Relaxed structures from a DFT study of these cases:
- HfI4 adsorbed on a full inhibitor layer of acetylacetone (enol) (bound by Hacac + OH* → C5H7O2* + H2O; 3.3 per nm²) on amorphous HfO2 with 6.7 OH per nm²
- the reaction O-H* + HfI4 → O-HfI3* + HI at a full inhibitor layer of acetylacetone (enol) (bound by Hacac + OH* → C5H7O2* + H2O; 3.3 per nm²) on amorphous HfO2 with 6.7 OH per nm²
- HfI4 adsorbed on a full inhibitor layer of acetylacetone (enol) (bound by Hacac + OH* → C5H7O2* + H2O; 3.3 per nm²), less one molecule per cell, on amorphous HfO2 with 6.7 OH per nm²
- the reaction O-H* + HfI4 → O-HfI3* + HI at a full inhibitor layer of acetylacetone (enol) (bound by Hacac + OH* → C5H7O2* + H2O; 3.3 per nm²), less one molecule per cell, on amorphous HfO2 with 6.7 OH per nm²
- the reaction [C5H7O2]* + HfI4 → I* + [C5H7O2]HfI3* at a full inhibitor layer of acetylacetone (enol) (bound by Hacac + OH* → C5H7O2* + H2O; 3.3 per nm²), less one molecule per cell, on amorphous HfO2 with 6.7 OH per nm²

They can include metastable forms and reference structures, such as a clean host or a free molecule. Learned potentials proposed many of the starting structures, and made any amorphous part.

A slab (C15H32Hf29I4O66), relaxed in r2SCAN+rVV10 with the first 49 atoms held:
146
Lattice="11.0452 0 0 -0.3012 10.8186 0 0 0 32.5" pbc="T T F"
H 3.936 6.808 6
O 4.147 7.473 6.655
H 0.503 1.544 7.021
H 2.618 3.776 7.005
O 1.034 0.885 7.479
O 1.971 3.436 7.627
H 6.892 8.544 7.691
O 1.544 9.102 7.869
O 9.528 8.735 8.066
Hf 3.057 7.979 8.209
H 4.377 10.627 8.22
O 2.018 6.307 8.3
O 4.565 9.685 8.312
O 6.901 8.257 8.61
Hf -0.088 9.996 8.559
O 10.165 4.413 8.75
Hf 2.333 1.742 8.914
O 4.261 1.958 8.916
Hf 1.026 4.792 8.981
H 6.879 6.044 8.958
O 9.872 0.572 9.287
O 6.962 5.309 9.578
O 7.571 2.533 9.751
Hf 8.725 8.243 9.782
O 1.72 0.124 9.932
Hf 5.617 9.168 10.042
O 1.548 3.061 10.13
Hf 8.717 4.309 10.109
O 3.958 7.954 10.117
Hf 5.618 2.347 10.356
O 9.403 6.454 10.389
O 10.53 9.066 10.431
O 5.564 0.263 10.567
Hf 8.797 1.012 10.78
O 7.66 9.826 10.836
O 0.983 5.385 10.872
O 5.046 4.194 10.951
O 6.887 7.56 10.973
O 9.74 2.813 11.216
Hf 6.206 5.764 11.69
O 1.466 8.172 11.661
Hf 0.733 10.249 11.7
Hf -0.152 6.857 11.828
Hf 0.517 3.438 11.92
O 7.726 4.499 11.956
O 4.279 2.079 12.061
O 6.846 1.814 12.203
Hf 3.387 7.977 12.179
O 5.192 9.052 12.168
O 9.992 0.165 12.24
O 1.009 1.486 12.343
O 4.177 6.139 12.354
O 10.287 5.052 12.618
O 2.802 10.207 12.595
Hf 5.172 0.316 12.66
O 9.401 8.113 12.765
Hf 7.361 8.668 12.755
Hf 4.05 3.949 12.851
O 2.068 4.002 13.2
O 6.789 6.855 13.501
O 6.694 10.446 13.507
Hf 7.457 3.195 13.579
O 5.796 4.309 13.635
O 0.456 9.9 13.709
O 0.377 6.902 13.867
Hf 10.769 1.07 13.972
O -0.045 3.15 14.142
O 8.856 1.745 14.181
O 3.099 8.143 14.248
O 4.453 0.193 14.613
Hf 10.26 5.1 14.603
Hf 10.125 8.607 14.688
Hf 2.261 10.163 14.696
O 8.277 4.779 14.781
O 7.945 8.711 14.827
O 3.808 2.782 14.851
O 1.58 1.18 15.045
O 3.339 5.347 15.043
Hf 7.927 0.18 15.131
O 6.613 1.906 15.079
Hf 1.854 3.255 15.151
Hf 1.868 6.881 15.245
H 4.978 7.078 15.332
O 9.621 10.503 15.342
Hf 7.538 6.674 15.451
O 9.582 6.846 15.632
O 0.889 5.097 15.731
O 1.015 8.647 15.809
Hf 4.951 1.598 16.043
O 5.477 6.68 16.069
O 6.22 10.737 16.614
O 5.523 3.712 16.739
Hf 4.14 5.149 16.746
O 3.332 0.061 16.842
H 6.468 3.929 16.839
H 6.115 9.839 16.95
O 2.852 6.827 17.143
O 2.757 3.602 17.158
O 7.492 5.375 17.251
O 7.598 8.054 17.255
I 10.448 2.627 17.429
H 2.939 7.669 17.592
H 0.925 9.459 17.628
H 2.026 3.633 17.796
H 0.902 0.325 17.943
H -0.025 6.498 18.051
C 2.627 10.678 18.057
O 5.191 1.622 18.18
C 1.215 10.29 18.274
C 7.73 5.479 18.502
H 5.324 7.795 18.542
C 7.983 7.918 18.456
H 9.054 9.749 18.646
H 8.214 3.452 18.859
C 0.194 6.907 19.045
H 0.187 7.991 19.026
C 8.07 6.687 19.116
C 3.769 0.038 19.155
C 4.89 0.876 19.155
C 8.284 9.192 19.191
H 7.397 9.83 19.183
H 6.557 3.889 19.264
C 7.595 4.232 19.309
O 4.124 5.501 19.309
H 1.004 10.11 19.328
O 1.58 5.068 19.503
C 1.464 6.333 19.507
C 3.87 6.754 19.635
C 4.984 7.722 19.583
H 10.442 6.534 19.691
H 4.686 8.708 19.928
C 2.57 7.132 19.966
H 6.789 0.989 20.094
H 3.12 10.499 20.114
H 8.297 6.678 20.173
H 5.83 7.335 20.154
H 8.605 9.026 20.218
H 7.877 4.379 20.349
H 2.388 8.155 20.263
C 5.736 1.016 20.383
H 5.561 1.999 20.832
H 5.524 0.254 21.131
Hf 2.981 4.79 21.068
I 2.153 2.256 21.273
I 5.366 4.87 22.424
I 1.422 5.905 23.019

A slab (C15H32Hf28O66), relaxed in r2SCAN+rVV10 with the first 49 atoms held:
141
Lattice="11.0452 0 0 -0.3012 10.8186 0 0 0 30" pbc="T T F"
H 3.936 6.808 6
O 4.147 7.473 6.655
H 0.503 1.544 7.021
H 2.618 3.776 7.005
O 1.034 0.885 7.479
O 1.971 3.436 7.627
H 6.892 8.544 7.691
O 1.544 9.102 7.87
O 9.528 8.735 8.066
Hf 3.057 7.979 8.209
H 4.377 10.627 8.22
O 2.018 6.307 8.3
O 4.565 9.685 8.312
O 6.901 8.257 8.61
Hf -0.088 9.996 8.559
O 10.165 4.413 8.75
Hf 2.333 1.742 8.914
O 4.261 1.958 8.916
Hf 1.026 4.792 8.981
H 6.879 6.044 8.958
O 9.872 0.572 9.287
O 6.962 5.309 9.578
O 7.571 2.533 9.751
Hf 8.725 8.243 9.782
O 1.72 0.124 9.932
Hf 5.617 9.168 10.042
O 1.548 3.061 10.13
Hf 8.717 4.309 10.109
O 3.958 7.954 10.117
Hf 5.618 2.347 10.356
O 9.403 6.454 10.389
O 10.53 9.066 10.431
O 5.564 0.263 10.567
Hf 8.797 1.012 10.78
O 7.66 9.826 10.836
O 0.983 5.385 10.872
O 5.046 4.194 10.951
O 6.887 7.56 10.973
O 9.74 2.813 11.216
Hf 6.206 5.764 11.69
O 1.466 8.172 11.661
Hf 0.733 10.249 11.7
Hf -0.152 6.857 11.828
Hf 0.517 3.438 11.92
O 7.726 4.499 11.956
O 4.279 2.079 12.061
O 6.846 1.814 12.203
Hf 3.387 7.977 12.179
O 5.192 9.052 12.168
O 9.971 0.176 12.261
O 1.005 1.493 12.357
O 4.192 6.154 12.372
O 10.286 5.043 12.595
O 2.796 10.204 12.601
Hf 5.141 0.314 12.678
Hf 7.375 8.68 12.741
Hf 4.058 3.942 12.842
O 9.42 8.115 12.776
O 2.064 4.048 13.155
O 6.816 6.865 13.479
O 6.681 10.448 13.482
Hf 7.436 3.191 13.579
O 5.806 4.35 13.615
O 0.446 9.926 13.721
O 0.393 6.865 13.898
Hf 10.765 1.083 13.983
O -0.049 3.159 14.195
O 8.854 1.776 14.278
O 3.019 8.123 14.264
Hf 10.259 5.137 14.575
O 4.426 0.147 14.651
O 3.834 2.761 14.689
Hf 10.134 8.627 14.712
Hf 2.241 10.12 14.739
O 8.293 4.769 14.772
O 7.947 8.741 14.823
O 6.539 1.878 15.013
H 5.014 6.659 15.044
Hf 7.883 0.172 15.117
O 1.524 1.232 15.105
Hf 1.908 3.317 15.084
O 3.245 5.313 15.119
Hf 7.528 6.687 15.424
Hf 1.852 6.845 15.354
O 9.608 10.535 15.393
O 9.569 6.865 15.625
O 0.799 5.001 15.818
O 0.975 8.656 15.826
O 5.464 6.516 15.896
Hf 4.876 1.626 16.038
O 6.228 10.813 16.646
O 5.575 3.642 16.711
H 6.515 3.884 16.717
Hf 4.201 5.117 16.846
O 3.191 0.102 16.863
O 2.938 3.362 17.017
H 6.093 9.938 17.029
O 7.586 5.352 17.196
O 2.749 6.684 17.248
O 7.428 8.013 17.231
H 0.538 0.074 17.252
H 2.527 3.371 17.904
H 0.859 9.41 17.902
C 2.53 0.229 17.976
H 2.51 7.025 18.115
C 0.848 10.489 18.064
O 5.077 1.595 18.203
C 8.06 5.474 18.371
C 8.01 7.916 18.355
H 8.916 9.827 18.48
H 8.998 3.592 18.656
O 4.633 5.535 18.84
C 8.394 6.704 18.94
H 0.398 10.729 19.025
C 3.038 0.861 19.105
H 7.292 3.63 19.085
C 8.225 4.198 19.138
H 5.152 8.106 19.102
C 8.246 9.208 19.084
C 4.298 1.47 19.187
H 7.309 9.763 19.175
O 2.237 4.09 19.487
C 4.156 6.346 19.73
H -0.041 5.643 19.931
H 8.83 6.72 19.93
H 2.411 0.886 19.983
C 5.012 7.539 20.028
C 1.998 5.117 20.134
H 8.685 9.059 20.07
H 8.502 4.367 20.177
C 2.926 6.199 20.339
H 6.004 7.204 20.338
H 4.84 3.125 20.375
C 4.778 2.039 20.488
H 5.786 1.672 20.694
C 0.616 5.283 20.729
H 4.58 8.186 20.788
H 2.631 6.973 21.035
H 0.238 4.315 21.054
H 4.117 1.804 21.32
H 0.583 6.001 21.549
